Relaxed surfaces of Te4O9 (R-3)

Miller indices refer to the conventional cell with roughly a = 9.3 Å, c = 14.5 Å. A slab's termination, or an adsorbate's site, needn't be the most stable one. Unless it was free, the lattice is the bulk crystal's, which may come from another functional.

A (0001) slab (54 O and 24 Te atoms), relaxed in r2SCAN+D3(BJ):
78
Lattice="9.3333 0 0 -4.6667 8.0829 0 0 0 26.6477" pbc="T T F"
O -0.613 1.423 7.084
O 3.741 6.841 7.084
O -3.128 7.903 7.084
Te -1.402 3.228 7.341
Te 2.572 5.255 7.341
Te -1.171 7.683 7.341
O 3.708 1.494 7.479
O 6.185 2.464 7.479
O 4.107 4.124 7.479
O 1.301 3.621 7.848
O -2.181 5.145 7.848
O 0.88 7.399 7.848
Te 0 0 8.181
Te 4.667 2.694 8.681
O -0.936 3.217 9.176
O 2.348 5.664 9.176
O -1.413 7.285 9.176
O 7.818 0.289 9.381
O 1.008 1.168 9.381
O 5.174 6.627 9.381
Te 1.12 3.055 9.652
Te -2.581 5.586 9.652
Te 1.461 7.526 9.652
O 5.315 1.294 9.796
O 3.13 2.833 9.796
O 5.555 3.956 9.796
O -0.895 4.137 11.992
O 1.531 5.239 11.992
O -0.636 6.789 11.992
Te 3.245 0.563 12.158
Te 7.223 2.529 12.158
Te 3.531 4.991 12.158
O -0.54 1.446 12.346
O 3.684 6.892 12.346
O -3.144 7.827 12.346
O 6.016 0.85 12.655
O 2.395 2.447 12.655
O 5.589 4.785 12.655
Te 0 5.389 13.114
Te 0 0 13.534
O 3.745 0.603 13.992
O 6.939 2.941 13.992
O 3.317 4.538 13.992
O 0.54 3.942 14.302
O -1.523 5.644 14.302
O 0.983 6.579 14.302
Te 5.802 0.398 14.49
Te 2.11 2.859 14.49
Te 6.088 4.826 14.49
O 7.802 0.149 14.656
O 0.895 1.251 14.656
O 5.303 6.682 14.656
O 3.779 1.433 16.851
O 6.203 2.556 16.851
O 4.018 4.094 16.851
Te -1.12 2.334 16.995
Te 3.205 5.946 16.995
Te -2.085 7.886 16.995
O -1.008 4.221 17.266
O 1.515 5.1 17.266
O -0.507 6.845 17.266
O 0.936 2.171 17.472
O -3.254 6.187 17.472
O 2.318 7.807 17.472
Te 4.667 2.694 17.966
Te 0 5.389 18.466
O 2.181 0.243 18.799
O 8.032 1.767 18.799
O 3.787 6.073 18.799
O 5.226 1.264 19.169
O 3.148 2.925 19.169
O 5.625 3.894 19.169
Te 6.761 0.134 19.307
Te 1.402 2.161 19.307
Te 5.837 5.788 19.307
O 0.613 3.966 19.564
O -1.539 5.569 19.564
O 0.925 6.631 19.564

A (0001) slab (90 O and 40 Te atoms), relaxed in r2SCAN+D3(BJ) with the first 52 atoms held:
130
Lattice="9.3333 0 0 -4.6667 8.0829 0 0 0 36.3519" pbc="T T F"
Te 0 0 13.547
O 3.746 0.6 13.99
O 6.941 2.944 13.99
O 3.313 4.539 13.99
O 0.535 3.941 14.289
O -1.521 5.65 14.289
O 0.986 6.575 14.289
Te 5.797 0.391 14.489
Te 2.106 2.867 14.489
Te 6.097 4.825 14.489
O 7.8 0.149 14.666
O 0.896 1.253 14.666
O 5.304 6.68 14.666
O 3.771 1.441 16.834
O 6.2 2.545 16.834
O 4.029 4.097 16.834
Te -1.13 2.304 17.01
Te 3.237 5.952 17.01
Te -2.106 7.91 17.01
O -0.986 4.202 17.211
O 1.521 5.128 17.211
O -0.535 6.836 17.211
O 0.921 2.094 17.51
O -3.313 6.238 17.51
O 2.392 7.833 17.51
Te 4.667 2.694 17.953
Te 0 5.389 18.399
O 2.274 0.25 18.842
O 7.98 1.845 18.842
O 3.746 5.988 18.842
O 5.201 1.247 19.141
O 3.146 2.955 19.141
O 5.653 3.881 19.141
Te 6.773 0.173 19.342
Te 1.43 2.131 19.342
Te 5.797 5.779 19.342
O 0.637 3.986 19.518
O -1.533 5.538 19.518
O 0.896 6.642 19.518
O -0.637 1.402 21.686
O 3.771 6.83 21.686
O -3.133 7.934 21.686
Te -1.43 3.258 21.862
Te 2.56 5.216 21.862
Te -1.13 7.692 21.862
O 3.68 1.508 22.063
O 6.188 2.433 22.063
O 4.132 4.142 22.063
O 1.353 3.544 22.362
O -2.274 5.139 22.362
O 0.921 7.483 22.362
Te 0 0 22.805
O -0.613 1.422 7.08
O 3.742 6.841 7.08
O -3.129 7.903 7.08
Te -1.404 3.226 7.338
Te 2.575 5.254 7.338
Te -1.171 7.686 7.338
O 3.704 1.498 7.481
O 6.184 2.459 7.481
O 4.112 4.126 7.481
O 1.303 3.62 7.846
O -2.183 5.144 7.846
O 0.88 7.402 7.846
Te 0 0 8.178
Te 4.667 2.694 8.684
O -0.934 3.217 9.172
O 2.348 5.666 9.172
O -1.414 7.283 9.172
O 7.818 0.29 9.379
O 1.009 1.167 9.379
O 5.173 6.626 9.379
Te 1.119 3.055 9.65
Te -2.581 5.586 9.65
Te 1.462 7.525 9.65
O 5.313 1.293 9.798
O 3.13 2.835 9.798
O 5.557 3.955 9.798
O -0.897 4.137 11.981
O 1.532 5.237 11.981
O -0.635 6.792 11.981
Te 3.24 0.564 12.157
Te 7.225 2.524 12.157
Te 3.535 4.995 12.157
O -0.536 1.447 12.356
O 3.682 6.895 12.356
O -3.146 7.824 12.356
O 6.019 0.851 12.658
O 2.394 2.445 12.658
O 5.587 4.787 12.658
Te 0 5.389 13.1
Te 4.667 2.694 23.252
O -0.92 3.296 23.694
O 2.273 5.638 23.694
O -1.353 7.232 23.694
O 7.812 0.259 23.996
O 0.985 1.188 23.996
O 5.203 6.636 23.996
Te 1.131 3.088 24.194
Te -2.558 5.559 24.194
Te 1.427 7.519 24.194
O 5.302 1.291 24.37
O 3.134 2.846 24.37
O 5.564 3.946 24.37
O -0.89 4.128 26.554
O 1.537 5.248 26.554
O -0.647 6.79 26.554
Te 3.205 0.558 26.702
Te 7.247 2.496 26.702
Te 3.548 5.028 26.702
O -0.506 1.457 26.973
O 3.658 6.916 26.973
O -3.151 7.793 26.973
O 6.081 0.8 27.18
O 2.319 2.417 27.18
O 5.6 4.866 27.18
Te 0 5.389 27.668
Te 0 0 28.173
O 3.787 0.681 28.506
O 6.85 2.939 28.506
O 3.363 4.463 28.506
O 0.555 3.957 28.871
O -1.518 5.624 28.871
O 0.962 6.585 28.871
Te 5.838 0.397 29.014
Te 2.092 2.829 29.014
Te 6.071 4.857 29.014
O 7.795 0.18 29.272
O 0.925 1.242 29.272
O 5.28 6.661 29.272
